Relaxed point defects in HfTi3O8 (P-1)

Each is one defect in a periodic cell, named by the atoms that it adds and removes. Nearby atoms may have rearranged, and its site needn't be the most stable one. Unless it was free, the lattice is the bulk crystal's, which may come from another functional.

One Hf vacancy (Hf7O64Ti24, charge -4), loosely relaxed in r2SCAN:
95
Lattice="-0.6286 5.3598 9.3934 -0.2476 5.7574 -9.1733 -10.353 4.7777 0.0807" pbc="T T T"
Hf -4.15 7.264 -6.853
Ti -6.796 9.052 -6.796
O -10.114 8.424 -5.779
O -7.44 7.308 -5.733
O -2.499 7.694 -5.722
O -5.173 8.803 -5.75
O -2.378 4.897 -5.641
O -4.965 5.979 -5.539
O -7.745 10.052 -5.523
O -10.385 11.076 -5.396
Ti -6.602 6.097 -4.557
Ti -1.558 6.515 -4.564
Ti -9.451 9.708 -4.51
Ti -4.397 9.965 -4.463
O -0.697 4.955 -3.518
O -3.278 6.018 -3.435
O -6.042 10.126 -3.444
O -8.577 8.399 -3.264
O -3.576 8.783 -3.255
O -8.661 11.212 -3.347
O -5.882 7.27 -3.245
O -0.907 7.682 -3.206
Hf -1.508 3.646 -2.256
Ti -9.208 6.716 -2.258
Ti -4.242 7.019 -2.189
Hf -6.896 8.843 -2.188
Hf -1.906 9.235 -2.11
Ti -9.642 12.272 -2.038
O -2.239 1.914 -1.262
O -4.699 3.057 -1.157
O -7.636 7.111 -1.16
O -2.656 7.48 -1.123
O -10.134 8.236 -1.084
O -5.17 8.614 -1.06
O -7.415 4.376 -0.951
O -10.006 5.464 -0.995
O -5.03 5.831 -0.991
O -8.037 12.656 -1.032
O -10.527 13.792 -0.969
O -2.468 4.763 -0.896
O -10.448 11.03 -0.876
O -5.486 11.389 -0.867
O -7.888 9.956 -0.85
O -2.946 10.319 -0.81
Ti -1.291 0.839 0.04
Ti -4.066 4.326 0.095
Ti -1.758 6.385 0.148
Ti -6.803 6.011 0.153
Ti -9.468 9.47 0.172
Ti -4.543 9.861 0.199
Ti -7.139 11.506 0.263
Ti -9.867 15.171 0.33
O -8.276 5.518 1.05
O -3.352 5.973 1.118
O -0.839 2.153 1.183
O -5.74 4.499 1.17
O -0.77 4.901 1.171
O -6.182 10.055 1.245
O -8.756 11.147 1.197
O -3.803 11.499 1.222
O -1.247 10.428 1.27
O -3.23 3.264 1.352
O -6.056 7.275 1.359
O -1.117 7.665 1.372
O -8.534 8.48 1.365
O -3.589 8.787 1.439
O -6.525 12.832 1.463
O -9.004 13.963 1.552
Ti -1.404 3.494 2.353
Hf -4.358 7.065 2.475
Ti -7.135 8.64 2.516
Ti -2.021 9.243 2.501
Hf -9.744 12.232 2.55
O -5.293 8.652 3.513
O -7.477 7.178 3.63
O -2.659 7.498 3.566
O -10.348 8.293 3.583
O -2.564 4.697 3.678
O -5.14 5.748 3.747
O -7.979 9.879 3.75
O -10.545 10.954 3.856
Ti -6.824 5.907 4.722
Ti -1.843 6.239 4.716
Ti -9.576 9.37 4.818
Ti -4.629 9.783 4.811
O -0.856 4.783 5.771
O -3.455 5.821 5.835
O -6.272 9.926 5.816
O -8.848 11.022 5.928
O -8.721 8.207 6.025
O -3.802 8.582 6.017
O -6.051 7.065 6.068
O -1.132 7.465 6.059
Ti -4.432 6.821 7.093
Hf -7.042 8.622 7.128

One Ti vacancy (Hf8O64Ti23, charge -4), loosely relaxed in r2SCAN:
95
Lattice="-0.6286 5.3598 9.3934 -0.2476 5.7574 -9.1733 -10.353 4.7777 0.0807" pbc="T T T"
Hf -4.154 7.199 -6.828
Ti -6.751 9.009 -6.814
O -2.496 7.682 -5.751
O -10.117 8.441 -5.788
O -2.414 4.869 -5.652
O -7.43 7.297 -5.712
O -5.126 8.789 -5.743
O -7.721 10.033 -5.607
O -4.97 5.942 -5.511
O -10.333 11.138 -5.448
Ti -6.608 6.091 -4.521
Ti -1.609 6.521 -4.486
Ti -9.335 9.704 -4.405
Ti -4.406 9.967 -4.436
O -0.672 4.966 -3.558
O -6.016 10.126 -3.458
O -8.481 11.037 -3.456
O -3.289 6.022 -3.435
O -1.076 7.711 -3.334
O -8.566 8.363 -3.271
O -5.893 7.29 -3.233
O -3.61 8.809 -3.217
Hf -1.459 3.723 -2.22
Ti -9.205 6.685 -2.201
Ti -4.242 7.072 -2.197
Hf -6.912 8.887 -2.182
Hf -1.788 9.139 -2.138
O -2.213 1.945 -1.238
O -4.704 3.086 -1.2
O -7.61 7.125 -1.158
O -2.691 7.484 -1.114
O -10.094 8.197 -1.068
O -5.191 8.631 -1.064
O -10 5.485 -0.979
O -5.052 5.866 -0.975
O -7.434 4.414 -0.942
O -2.536 4.754 -0.901
O -5.463 11.396 -0.875
O -7.913 12.72 -0.917
O -7.881 9.938 -0.8
O -2.904 10.311 -0.82
O -10.599 10.814 -0.78
O -10.603 13.891 -0.817
Ti -1.316 0.825 0.004
Ti -4.098 4.307 0.065
Ti -6.722 6.028 0.097
Ti -1.756 6.384 0.141
Ti -9.542 9.598 0.119
Ti -4.473 9.862 0.159
Ti -7.198 11.585 0.189
Ti -9.888 15.064 0.293
O -5.76 4.494 1.145
O -8.294 5.611 1.097
O -3.388 5.917 1.138
O -0.689 2.096 1.245
O -0.829 4.846 1.25
O -8.778 11.128 1.22
O -3.783 11.498 1.202
O -3.199 3.206 1.328
O -6.064 7.273 1.34
O -6.141 10.034 1.293
O -1.225 10.483 1.319
O -1.129 7.655 1.393
O -3.598 8.78 1.43
O -8.567 8.42 1.455
O -6.497 12.818 1.503
O -8.982 13.964 1.553
Ti -1.625 3.635 2.411
Hf -9.308 6.7 2.43
Hf -4.349 7.055 2.456
Ti -7.012 8.856 2.453
Ti -2 9.25 2.539
Hf -9.748 12.257 2.565
O -7.619 7.101 3.532
O -10.328 8.224 3.507
O -5.357 8.598 3.549
O -2.684 7.494 3.586
O -2.549 4.697 3.672
O -5.114 5.73 3.726
O -7.967 9.904 3.719
O -10.574 10.972 3.852
Ti -6.798 5.894 4.736
Ti -1.837 6.32 4.783
Ti -9.603 9.403 4.811
Ti -4.658 9.754 4.864
O -0.877 4.798 5.759
O -3.456 5.857 5.841
O -8.711 8.314 5.879
O -6.275 9.911 5.856
O -8.862 11.033 5.926
O -6.042 7.079 6.035
O -3.751 8.605 6.039
O -1.126 7.494 6.08
Ti -4.443 6.873 7.108
Hf -7.189 8.529 7.125

One interstitial O atom (Hf8O65Ti24, charge -2), loosely relaxed in r2SCAN:
97
Lattice="-0.6286 5.3598 9.3934 -0.2476 5.7574 -9.1733 -10.353 4.7777 0.0807" pbc="T T T"
Ti -6.93 9.297 -6.913
Hf -4.21 7.318 -6.828
O -5.235 8.904 -5.787
O -7.466 7.331 -5.698
O -10.119 8.454 -5.747
O -2.39 4.94 -5.613
O -2.58 7.756 -5.621
O -4.994 6.009 -5.514
O -10.378 11.191 -5.481
O -7.77 10.063 -5.408
Ti -6.651 6.179 -4.506
Ti -1.609 6.588 -4.547
Ti -4.467 9.984 -4.474
Ti -9.386 9.609 -4.394
O -0.694 5.007 -3.544
O -3.277 6.088 -3.438
O -6.06 10.188 -3.41
O -8.679 11.235 -3.337
O -5.868 7.334 -3.234
O -0.922 7.725 -3.189
O -8.571 8.433 -3.249
O -3.577 8.87 -3.191
Hf -1.457 3.659 -2.286
Ti -4.171 7.191 -2.217
Hf -6.895 8.862 -2.162
Hf -1.82 9.395 -2.055
Ti -9.258 6.492 -1.969
Ti -9.686 12.265 -2.031
O -2.209 1.944 -1.229
O -4.705 3.098 -1.195
O -7.575 7.108 -1.129
O -2.626 7.572 -1.117
O -10.097 8.224 -1.08
O -7.488 4.478 -0.961
O -5.002 5.903 -0.992
O -5.185 8.664 -1.018
O -8.037 12.69 -1.036
O -2.418 4.804 -0.945
O -10.433 10.982 -0.886
O -10.483 13.678 -0.895
O -7.882 9.963 -0.809
O -5.511 11.444 -0.836
O -3.027 10.335 -0.734
Ti -1.269 0.812 -0.011
Ti -3.981 4.332 0.025
Ti -6.58 6.045 0.099
O -9.581 6.07 0.129
Ti -1.743 6.456 0.139
Ti -9.453 9.512 0.157
Ti -4.55 9.904 0.255
Ti -7.17 11.617 0.253
Ti -9.932 15.226 0.287
O -5.597 4.541 1.078
O -3.319 6.001 1.089
O -0.771 4.914 1.169
O -8.764 11.125 1.215
O -3.191 3.28 1.334
O -6.222 10.095 1.322
O -1.243 10.428 1.317
O -3.805 11.559 1.254
O -0.888 2.159 1.416
O -7.881 5.245 1.444
O -6.027 7.315 1.357
O -1.122 7.674 1.395
O -8.55 8.383 1.398
O -3.621 8.813 1.5
O -6.556 12.895 1.45
O -9.023 13.935 1.507
Hf -9.315 6.6 2.219
Ti -1.553 3.681 2.382
Hf -4.318 7.047 2.484
Ti -6.99 8.829 2.531
Ti -2.042 9.248 2.573
Hf -9.724 12.262 2.556
O -10.258 8.208 3.449
O -7.668 7.105 3.512
O -2.644 4.767 3.615
O -2.664 7.538 3.594
O -5.358 8.634 3.555
O -7.962 9.889 3.747
O -5.202 5.793 3.756
O -10.545 10.945 3.826
Ti -6.849 5.959 4.758
Ti -1.815 6.29 4.755
Ti -9.586 9.374 4.772
Ti -4.65 9.852 4.866
O -0.924 4.67 5.519
O -6.277 9.968 5.846
O -3.444 5.876 5.853
O -8.744 8.237 6.006
O -3.782 8.632 6.022
O -8.887 11.015 5.989
O -6.076 7.125 6.057
O -1.075 7.418 6.116
Ti -4.447 6.859 7.104
Hf -7.088 8.674 7.135
O -0.612 5.451 7.837

One interstitial O atom (Hf8O65Ti24, charge -1, atomic moments summing to 0.9 μB), loosely relaxed in r2SCAN:
97
Lattice="-0.6286 5.3598 9.3934 -0.2476 5.7574 -9.1733 -10.353 4.7777 0.0807" pbc="T T T"
Ti -6.878 9.22 -6.869
Hf -4.202 7.318 -6.808
O -10.117 8.458 -5.753
O -5.211 8.884 -5.765
O -7.454 7.338 -5.712
O -2.386 4.937 -5.616
O -2.557 7.748 -5.635
O -4.989 6.001 -5.518
O -10.368 11.181 -5.46
O -7.763 10.056 -5.428
Ti -6.631 6.176 -4.519
Ti -1.615 6.58 -4.537
Ti -4.451 9.995 -4.454
Ti -9.389 9.602 -4.404
O -0.684 5.009 -3.539
O -3.272 6.075 -3.438
O -6.053 10.188 -3.417
O -8.671 11.22 -3.332
O -5.862 7.334 -3.241
O -0.927 7.723 -3.186
O -8.574 8.406 -3.238
O -3.577 8.853 -3.191
Hf -1.47 3.673 -2.278
Ti -4.186 7.159 -2.219
Hf -6.889 8.874 -2.166
Ti -9.21 6.585 -2.061
Hf -1.858 9.367 -2.058
Ti -9.677 12.253 -2.048
O -2.228 1.953 -1.226
O -4.709 3.089 -1.184
O -7.549 7.122 -1.148
O -2.638 7.561 -1.117
O -10.109 8.227 -1.073
O -5.01 5.889 -0.978
O -5.184 8.653 -1.023
O -8.048 12.688 -1.032
O -7.466 4.456 -0.945
O -2.436 4.805 -0.931
O -10.438 10.995 -0.88
O -10.503 13.715 -0.908
O -7.886 9.962 -0.807
O -5.513 11.433 -0.834
O -3.028 10.333 -0.733
Ti -1.353 0.831 0.026
Ti -4.001 4.333 0.038
O -9.509 5.974 -0.01
Ti -6.599 6.047 0.108
Ti -1.753 6.451 0.144
Ti -9.456 9.514 0.158
Ti -4.569 9.879 0.241
Ti -7.174 11.617 0.254
Ti -9.907 15.164 0.276
O -5.624 4.528 1.112
O -3.325 5.997 1.102
O -0.775 4.913 1.179
O -8.763 11.125 1.218
O -3.184 3.277 1.344
O -6.224 10.089 1.318
O -1.236 10.455 1.302
O -3.807 11.562 1.254
O -0.85 2.151 1.38
O -7.939 5.335 1.423
O -6.032 7.322 1.358
O -1.12 7.684 1.389
O -8.568 8.366 1.396
O -3.62 8.82 1.494
O -6.547 12.89 1.464
O -9.01 13.95 1.52
Hf -9.323 6.603 2.269
Ti -1.565 3.699 2.389
Hf -4.324 7.056 2.482
Ti -6.997 8.824 2.523
Ti -2.038 9.261 2.555
Hf -9.732 12.256 2.558
O -7.678 7.109 3.528
O -10.275 8.211 3.473
O -2.618 4.753 3.635
O -2.664 7.54 3.587
O -5.368 8.631 3.553
O -7.969 9.887 3.746
O -5.19 5.791 3.759
O -10.545 10.942 3.835
Ti -6.838 5.952 4.75
Ti -1.815 6.318 4.762
Ti -9.579 9.373 4.777
Ti -4.648 9.834 4.861
O -0.907 4.708 5.596
O -6.274 9.968 5.844
O -3.444 5.871 5.856
O -8.745 8.231 6.01
O -3.79 8.625 6.024
O -8.873 11.024 5.973
O -6.078 7.118 6.057
O -1.086 7.471 6.078
Ti -4.456 6.856 7.103
Hf -7.083 8.672 7.131
O -0.621 5.587 7.811

One interstitial O atom (Hf8O65Ti24, charge -3, atomic moments summing to 0.9 μB), loosely relaxed in r2SCAN:
97
Lattice="-0.6286 5.3598 9.3934 -0.2476 5.7574 -9.1733 -10.353 4.7777 0.0807" pbc="T T T"
Ti -6.937 9.292 -6.919
Hf -4.212 7.315 -6.827
O -5.234 8.898 -5.783
O -7.465 7.328 -5.699
O -10.121 8.451 -5.738
O -2.382 4.937 -5.612
O -2.578 7.749 -5.619
O -4.984 6 -5.52
O -10.371 11.195 -5.472
O -7.775 10.057 -5.407
Ti -6.676 6.165 -4.488
Ti -1.605 6.583 -4.546
Ti -4.468 9.983 -4.476
Ti -9.383 9.602 -4.391
O -0.697 5.01 -3.543
O -3.273 6.089 -3.437
O -6.068 10.178 -3.41
O -8.682 11.234 -3.332
O -5.859 7.332 -3.236
O -0.923 7.726 -3.189
O -8.574 8.431 -3.239
O -3.572 8.869 -3.191
Hf -1.473 3.656 -2.294
Ti -4.169 7.196 -2.22
Hf -6.895 8.848 -2.15
Hf -1.814 9.399 -2.062
Ti -9.684 12.273 -2.031
Ti -9.307 6.527 -1.909
O -2.235 1.951 -1.247
O -4.715 3.102 -1.188
O -7.546 7.102 -1.125
O -2.621 7.574 -1.116
O -10.122 8.262 -1.073
O -4.986 5.906 -0.991
O -5.176 8.673 -1.021
O -8.037 12.687 -1.037
O -7.439 4.461 -0.94
O -2.421 4.809 -0.943
O -10.433 10.994 -0.879
O -10.487 13.676 -0.892
O -7.884 9.964 -0.81
O -5.515 11.44 -0.844
O -3.013 10.332 -0.733
Ti -1.236 0.798 -0.018
Ti -3.979 4.326 0.034
Ti -6.579 6.029 0.075
O -9.573 6.099 0.114
Ti -1.744 6.458 0.138
Ti -9.463 9.525 0.164
Ti -7.168 11.614 0.248
Ti -4.544 9.921 0.263
Ti -9.952 15.246 0.277
O -5.581 4.556 1.106
O -3.315 6.003 1.091
O -0.774 4.918 1.174
O -8.761 11.13 1.216
O -3.185 3.275 1.332
O -6.226 10.089 1.313
O -3.834 11.549 1.251
O -0.884 2.154 1.424
O -7.891 5.244 1.444
O -6.031 7.317 1.363
O -1.123 7.681 1.395
O -8.554 8.386 1.397
O -1.234 10.441 1.35
O -6.553 12.894 1.444
O -3.622 8.81 1.498
O -9.019 13.932 1.512
Hf -9.314 6.601 2.217
Ti -1.538 3.676 2.398
Hf -4.332 7.037 2.477
Ti -6.985 8.812 2.516
Ti -2.045 9.238 2.57
Hf -9.719 12.27 2.557
O -10.251 8.216 3.448
O -7.668 7.098 3.514
O -2.651 4.753 3.609
O -2.676 7.531 3.586
O -5.355 8.628 3.551
O -7.953 9.879 3.733
O -5.203 5.789 3.762
O -10.552 10.947 3.812
Ti -6.85 5.954 4.769
Ti -1.816 6.298 4.757
Ti -9.569 9.408 4.787
Ti -4.656 9.862 4.848
O -0.926 4.668 5.508
O -3.447 5.864 5.846
O -6.27 9.966 5.844
O -8.861 10.988 5.94
O -8.753 8.228 6.01
O -3.801 8.637 6.018
O -6.084 7.123 6.053
O -1.117 7.432 6.09
Ti -4.432 6.863 7.111
Hf -7.089 8.675 7.13
O -10.938 10.22 7.9

One interstitial Hf atom (Hf9O64Ti24, charge +4), loosely relaxed in r2SCAN:
97
Lattice="-0.6286 5.3598 9.3934 -0.2476 5.7574 -9.1733 -10.353 4.7777 0.0807" pbc="T T T"
Hf -3.983 7.322 -6.796
Ti -6.808 9.05 -6.805
O -7.463 7.128 -5.773
O -10.146 8.416 -5.777
O -5.183 8.752 -5.762
O -2.457 4.947 -5.653
O -2.426 7.756 -5.653
O -5.068 5.968 -5.633
O -7.793 9.951 -5.513
O -10.411 11.047 -5.397
Ti -1.658 6.476 -4.478
Ti -4.449 9.924 -4.46
Ti -9.407 9.529 -4.415
Ti -6.675 6.114 -4.209
O -0.703 4.941 -3.529
O -3.3 6.006 -3.468
O -6.074 10.094 -3.444
O -8.522 8.327 -3.262
O -3.611 8.769 -3.25
O -8.675 11.109 -3.318
O -5.86 7.321 -3.176
O -0.943 7.667 -3.207
Hf -1.489 3.632 -2.259
Ti -4.199 7.022 -2.154
Ti -9.226 6.656 -2.113
Hf -6.881 8.837 -2.107
Hf -1.936 9.244 -2.149
Ti -9.702 12.183 -2.138
O -2.267 1.9 -1.279
O -4.759 2.984 -1.187
O -2.662 7.49 -1.155
O -7.609 7.074 -1.124
O -10.106 8.2 -1.069
O -8.104 12.695 -1.102
O -10.036 5.414 -0.981
O -5.041 5.754 -1.023
O -5.165 8.58 -1.001
O -10.555 13.77 -0.982
O -7.454 4.339 -0.948
O -2.472 4.749 -0.942
O -10.428 10.988 -0.871
O -5.487 11.319 -0.948
O -7.892 9.974 -0.79
O -2.927 10.281 -0.758
Ti -7.099 11.594 -0.115
Ti -1.389 0.827 -0.019
Ti -4.067 4.264 0.009
Ti -6.713 5.889 0.064
Ti -1.769 6.376 0.074
Ti -9.497 9.432 0.185
Ti -4.465 9.8 0.217
Ti -9.909 14.998 0.271
O -5.727 4.386 1.118
O -8.266 5.493 1.091
O -3.313 5.881 1.056
O -0.797 2.121 1.209
O -0.736 4.948 1.189
O -3.829 11.461 1.215
O -3.161 3.228 1.333
O -5.905 7.074 1.335
O -1.207 7.719 1.295
O -8.653 8.256 1.349
O -6.241 10.007 1.327
O -8.67 11.144 1.298
O -1.189 10.526 1.35
O -3.622 8.734 1.499
O -6.487 12.659 1.485
O -8.994 13.904 1.532
Hf -9.486 6.466 2.348
Ti -1.58 3.746 2.382
Hf -4.16 6.879 2.527
Hf -6.952 8.313 2.468
Ti -2.067 9.301 2.499
Ti -7.179 11.168 2.527
Hf -9.954 12.265 2.506
O -10.306 8.169 3.449
O -7.788 6.884 3.549
O -2.635 4.772 3.578
O -2.582 7.526 3.604
O -5.258 8.477 3.594
O -5.209 5.682 3.741
O -7.914 9.827 3.675
O -10.525 10.881 3.838
Ti -6.808 5.791 4.778
Ti -1.789 6.294 4.785
Ti -9.628 9.304 4.771
Ti -4.605 9.724 4.807
O -0.869 4.72 5.678
O -3.44 5.799 5.814
O -6.272 9.971 5.799
O -8.748 8.158 5.944
O -6.099 7.051 6.013
O -3.806 8.554 6.013
O -8.856 10.918 5.995
O -1.087 7.443 6.087
Ti -4.429 6.852 6.988
Hf -7.089 8.636 7.066

One interstitial Hf atom (Hf9O64Ti24, charge +3, atomic moments summing to 0.9 μB), loosely relaxed in r2SCAN:
97
Lattice="-0.6286 5.3598 9.3934 -0.2476 5.7574 -9.1733 -10.353 4.7777 0.0807" pbc="T T T"
Hf -3.985 7.324 -6.8
Ti -6.805 9.048 -6.804
O -7.487 7.176 -5.772
O -10.156 8.421 -5.779
O -5.177 8.76 -5.757
O -2.437 4.94 -5.646
O -5.026 5.962 -5.64
O -2.424 7.756 -5.65
O -7.793 9.962 -5.516
O -10.404 11.057 -5.397
Ti -1.654 6.48 -4.473
Ti -4.45 9.93 -4.454
Ti -9.412 9.533 -4.422
Ti -6.68 6.065 -4.278
O -0.701 4.94 -3.528
O -3.296 6.006 -3.466
O -6.078 10.092 -3.447
O -8.54 8.327 -3.266
O -3.61 8.768 -3.254
O -8.674 11.112 -3.324
O -5.868 7.293 -3.199
O -0.935 7.661 -3.203
Hf -1.489 3.629 -2.259
Ti -4.224 7.025 -2.172
Ti -9.224 6.643 -2.13
Hf -6.883 8.814 -2.132
Hf -1.934 9.236 -2.148
Ti -9.679 12.19 -2.122
O -2.259 1.898 -1.275
O -4.741 2.989 -1.187
O -2.67 7.482 -1.161
O -7.613 7.067 -1.13
O -10.112 8.197 -1.067
O -8.091 12.671 -1.083
O -10.036 5.413 -0.982
O -5.045 5.757 -1.019
O -5.166 8.574 -1.019
O -10.555 13.769 -0.977
O -7.45 4.338 -0.943
O -2.474 4.748 -0.943
O -10.431 10.988 -0.874
O -5.474 11.321 -0.948
O -7.895 9.945 -0.806
O -2.923 10.28 -0.76
Ti -7.093 11.546 -0.051
Ti -1.385 0.817 -0.019
Ti -4.063 4.27 0.018
Ti -6.71 5.9 0.068
Ti -1.773 6.38 0.066
Ti -9.499 9.437 0.178
Ti -4.49 9.807 0.21
Ti -9.907 15.002 0.27
O -5.728 4.397 1.122
O -8.272 5.497 1.091
O -3.321 5.89 1.055
O -0.791 2.112 1.219
O -0.753 4.936 1.179
O -3.823 11.461 1.218
O -3.151 3.236 1.333
O -5.927 7.087 1.343
O -1.207 7.715 1.293
O -6.223 10.001 1.289
O -1.191 10.517 1.345
O -8.709 11.129 1.301
O -8.654 8.263 1.351
O -3.625 8.735 1.492
O -6.468 12.708 1.489
O -8.999 13.911 1.529
Ti -1.565 3.745 2.39
Hf -9.47 6.482 2.355
Hf -4.178 6.893 2.521
Hf -6.955 8.375 2.472
Ti -2.081 9.299 2.492
Ti -7.182 11.218 2.528
Hf -9.948 12.266 2.51
O -7.77 6.899 3.545
O -10.303 8.17 3.455
O -2.633 4.765 3.581
O -2.585 7.519 3.595
O -5.257 8.484 3.591
O -5.206 5.686 3.741
O -7.933 9.818 3.715
O -10.53 10.88 3.835
Ti -6.809 5.8 4.774
Ti -1.792 6.284 4.784
Ti -9.61 9.313 4.779
Ti -4.604 9.731 4.812
O -0.877 4.718 5.682
O -3.443 5.799 5.814
O -6.265 9.941 5.809
O -6.093 7.046 6.018
O -8.746 8.153 5.961
O -3.8 8.555 6.011
O -8.871 10.915 6
O -1.093 7.44 6.083
Ti -4.431 6.842 7.006
Hf -7.084 8.617 7.087

One interstitial Ti atom (Hf8O64Ti25, charge +3, atomic moments summing to 0.9 μB), loosely relaxed in r2SCAN:
97
Lattice="-0.6286 5.3598 9.3934 -0.2476 5.7574 -9.1733 -10.353 4.7777 0.0807" pbc="T T T"
Hf -4.158 7.23 -6.789
Ti -6.828 8.968 -6.732
O -10.136 8.408 -5.794
O -7.463 7.309 -5.731
O -2.483 7.722 -5.696
O -5.167 8.785 -5.734
O -2.405 4.926 -5.636
O -5.029 5.904 -5.559
O -7.776 10.053 -5.526
O -10.36 11.132 -5.444
Ti -6.63 6.104 -4.529
Ti -1.645 6.502 -4.532
Ti -9.449 9.585 -4.513
Ti -4.372 9.975 -4.483
O -0.691 4.972 -3.567
O -6.002 10.224 -3.488
O -3.292 6.03 -3.446
O -8.628 8.335 -3.33
O -8.609 11.118 -3.322
O -5.916 7.306 -3.248
O -0.936 7.653 -3.217
O -3.652 8.775 -3.229
Hf -6.95 8.907 -2.462
Hf -1.463 3.666 -2.259
Ti -9.197 6.645 -2.164
Ti -4.281 7.012 -2.197
Hf -1.945 9.189 -2.148
Ti -9.626 12.206 -2.147
O -2.232 1.937 -1.232
O -4.726 3.029 -1.177
O -7.584 7.13 -1.066
O -2.755 7.5 -1.123
O -10.1 8.22 -1.053
O -8.071 12.622 -1.053
O -10.003 5.43 -0.955
O -5.068 5.785 -1
O -5.348 8.672 -0.992
O -7.494 4.292 -0.945
O -2.468 4.766 -0.915
O -10.465 10.985 -0.895
O -10.588 13.738 -0.95
O -7.838 9.829 -0.823
O -2.909 10.354 -0.823
O -5.491 11.404 -0.843
Ti -1.289 0.889 0.01
Ti -4.005 4.254 0.048
Ti -6.706 5.633 0.118
Ti -1.822 6.433 0.133
Ti -9.623 9.578 0.152
Ti -4.408 9.99 0.19
Ti -7.164 11.619 0.23
Ti -6.898 8.444 0.253
Ti -9.996 14.958 0.317
O -8.307 5.5 1.118
O -3.36 5.916 1.097
O -5.721 4.387 1.153
O -0.798 4.911 1.197
O -8.747 11.1 1.179
O -3.781 11.511 1.23
O -0.666 2.127 1.265
O -3.154 3.199 1.345
O -6.052 7.143 1.33
O -6.197 9.958 1.276
O -1.251 10.443 1.293
O -1.137 7.659 1.357
O -8.514 8.412 1.4
O -3.626 8.784 1.441
O -6.505 12.788 1.481
O -9.014 13.917 1.546
Ti -1.59 3.653 2.42
Hf -9.303 6.653 2.421
Hf -4.303 7.028 2.458
Ti -2.065 9.231 2.519
Hf -9.772 12.172 2.541
Ti -6.992 8.844 2.807
O -10.3 8.221 3.507
O -2.57 4.72 3.635
O -7.645 7.146 3.574
O -2.665 7.521 3.57
O -5.313 8.564 3.588
O -5.169 5.74 3.701
O -8.065 9.929 3.802
O -10.57 10.922 3.883
Ti -6.751 5.91 4.727
Ti -1.841 6.339 4.789
Ti -9.665 9.384 4.872
Ti -4.607 9.788 4.888
O -0.909 4.759 5.754
O -3.454 5.833 5.82
O -6.274 9.938 5.829
O -6.062 7.08 6.033
O -8.771 8.143 6.015
O -3.779 8.583 6.04
O -8.856 10.971 5.999
O -1.109 7.45 6.108
Ti -4.43 6.836 7.099
Hf -7.065 8.601 7.085

O in place of one Hf atom (Hf7O65Ti24, charge -2), loosely relaxed in r2SCAN:
96
Lattice="-0.6286 5.3598 9.3934 -0.2476 5.7574 -9.1733 -10.353 4.7777 0.0807" pbc="T T T"
Hf -4.151 7.277 -6.859
Ti -6.775 9.044 -6.806
O -10.121 8.453 -5.795
O -5.162 8.804 -5.751
O -2.358 4.929 -5.655
O -7.441 7.284 -5.746
O -2.473 7.69 -5.724
O -4.947 5.962 -5.556
O -7.745 9.989 -5.502
O -10.155 11.239 -5.295
Ti -6.591 6.106 -4.562
Ti -1.693 6.549 -4.486
Ti -9.346 9.546 -4.471
Ti -4.364 9.98 -4.48
O -0.667 4.995 -3.623
O -3.229 6.056 -3.458
O -6.052 10.107 -3.435
O -8.54 8.359 -3.279
O -3.571 8.807 -3.268
O -5.869 7.277 -3.249
O -0.925 7.695 -3.212
O -8.618 11.127 -3.249
Hf -1.481 3.695 -2.297
Ti -9.218 6.652 -2.231
Ti -4.265 7.055 -2.151
Hf -6.889 8.825 -2.142
Hf -1.892 9.265 -2.132
Ti -9.637 12.244 -2.081
O -2.224 1.947 -1.283
O -4.707 3.061 -1.178
O -7.643 7.105 -1.169
O -2.663 7.505 -1.137
O -10.119 8.246 -1.117
O -5.159 8.602 -1.055
O -7.419 4.366 -0.975
O -10.028 5.452 -1.015
O -5.027 5.84 -1.005
O -8.045 12.678 -1.039
O -10.539 13.794 -0.971
O -2.467 4.776 -0.922
O -10.457 11.029 -0.902
O -5.492 11.398 -0.876
O -7.869 9.96 -0.828
O -2.955 10.33 -0.82
Ti -1.28 0.876 0.058
Ti -4.056 4.328 0.071
Ti -6.817 5.984 0.149
Ti -1.765 6.407 0.123
Ti -9.475 9.471 0.162
Ti -4.492 9.901 0.169
Ti -7.175 11.572 0.209
Ti -9.869 15.114 0.309
O -8.294 5.507 0.972
O -3.362 5.982 1.094
O -0.843 2.185 1.177
O -5.739 4.509 1.162
O -0.771 4.933 1.157
O -8.756 11.154 1.18
O -3.812 11.51 1.203
O -3.233 3.27 1.342
O -6.2 10.053 1.264
O -1.257 10.449 1.274
O -6.124 7.274 1.418
O -1.134 7.685 1.36
O -8.541 8.482 1.357
O -3.64 8.797 1.45
O -6.519 12.833 1.459
O -8.995 13.961 1.542
Ti -1.431 3.566 2.327
Ti -7.062 8.805 2.363
Hf -4.374 7.033 2.468
Ti -2.042 9.236 2.478
Hf -9.75 12.234 2.524
O -9.092 6.295 3.023
O -5.4 8.574 3.548
O -2.586 4.722 3.649
O -2.69 7.519 3.557
O -10.414 8.373 3.587
O -7.917 6.895 3.69
O -7.954 9.838 3.745
O -5.193 5.747 3.752
O -10.545 10.989 3.855
Ti -1.833 6.28 4.719
Ti -6.774 5.807 4.845
Ti -9.565 9.385 4.804
Ti -4.642 9.757 4.774
O -0.861 4.822 5.764
O -3.465 5.841 5.823
O -6.234 9.945 5.812
O -8.826 11.006 5.925
O -6.065 7.075 6.037
O -1.119 7.5 6.04
O -8.738 8.187 6.02
O -3.793 8.606 6
Ti -4.406 6.857 7.11
Hf -7.049 8.646 7.098
